Relaxed crystal structures

BaCrSe2 (P4/nmm), relaxed in PBE:
{"group": "P4/nmm", "origin": 2, "cell": {"a": 4.824, "c": 9.505}, "sites": [["Ba", "2c", 0.25, 0.25, 0.307], ["Cr", "2c", 0.25, 0.25, 0.9104], ["Se", "2a", 0.75, 0.25, 0], ["Se", "2c", 0.25, 0.25, 0.6468]]}

K3CrSe3 (P63/mcm), relaxed in PBE:
{"group": "P6_3/mcm", "cell": {"a": 9.017, "c": 6.348}, "sites": [["K", "6g", 0.3915, 0, 0.25], ["Cr", "2b", 0, 0, 0], ["Se", "6g", 0.767, 0, 0.25]]}

CrBSe3 (P63/m), relaxed in PBE:
{"group": "P6_3/m", "cell": {"a": 6.085, "c": 6.246}, "sites": [["Cr", "2b", 0, 0, 0], ["B", "2c", "1/3", "2/3", 0.25], ["Se", "6h", 0.3287, 0.3399, 0.25]]}

Cs3CrSe3 (P63/mcm), relaxed in PBE:
{"group": "P6_3/mcm", "cell": {"a": 10.18, "c": 6.419}, "sites": [["Cs", "6g", 0.3747, 0, 0.25], ["Cr", "2b", 0, 0, 0], ["Se", "6g", 0.7951, 0, 0.25]]}

Cs3Tl3Cr2Se6 (P-62m), relaxed in PBE:
{"group": "P-62m", "cell": {"a": 10.104, "c": 6.157}, "sites": [["Cr", "2e", 0, 0, 0.2311], ["Cs", "3f", 0.3967, 0, 0], ["Se", "3f", 0.7843, 0, 0], ["Tl", "3g", 0.6686, 0, 0.5], ["Se", "3g", 0.1978, 0, 0.5]]}

K3Tl3Cr2Se6 (P-62m), relaxed in PBE:
{"group": "P-62m", "cell": {"a": 9.347, "c": 6.152}, "sites": [["Cr", "2e", 0, 0, 0.2385], ["K", "3f", 0.3925, 0, 0], ["Se", "3f", 0.7667, 0, 0], ["Tl", "3g", 0.6396, 0, 0.5], ["Se", "3g", 0.2159, 0, 0.5]]}

Rb3Tl3Cr2Se6 (P-62m), relaxed in PBE:
{"group": "P-62m", "cell": {"a": 9.692, "c": 6.151}, "sites": [["Cr", "2e", 0, 0, 0.2327], ["Rb", "3f", 0.3954, 0, 0], ["Se", "3f", 0.7743, 0, 0], ["Tl", "3g", 0.6536, 0, 0.5], ["Se", "3g", 0.2064, 0, 0.5]]}

Rb2TlCrSe3 (Ama2), relaxed in PBE:
{"group": "Ama2", "cell": {"a": 6.281, "b": 9.363, "c": 17.08}, "sites": [["Cr", "4a", 0, 0, 0], ["Rb", "4b", 0.25, 0.386, 0.0052], ["Rb", "4b", 0.25, 0.7974, 0.8035], ["Tl", "4b", 0.25, 0.8153, 0.1697], ["Se", "4b", 0.25, 0.7757, -0.0002], ["Se", "4b", 0.25, 0.1065, 0.1135], ["Se", "4b", 0.25, 0.1033, 0.8985]]}

Cs2TlCrSe3 (C2/m), relaxed in PBE:
{"group": "C2/m", "cell": {"a": 14.012, "b": 13.726, "c": 6.33, "beta": 93.2}, "sites": [["Cs", "8j", 0.1365, 0.2477, 0.2601], ["Tl", "4i", 0.2386, 0, 0.8457], ["Cr", "2a", 0, 0, 0], ["Cr", "2c", 0, 0, 0.5], ["Se", "4i", 0.1471, 0, 0.2721], ["Se", "8j", 0.0779, 0.1291, 0.7574]]}
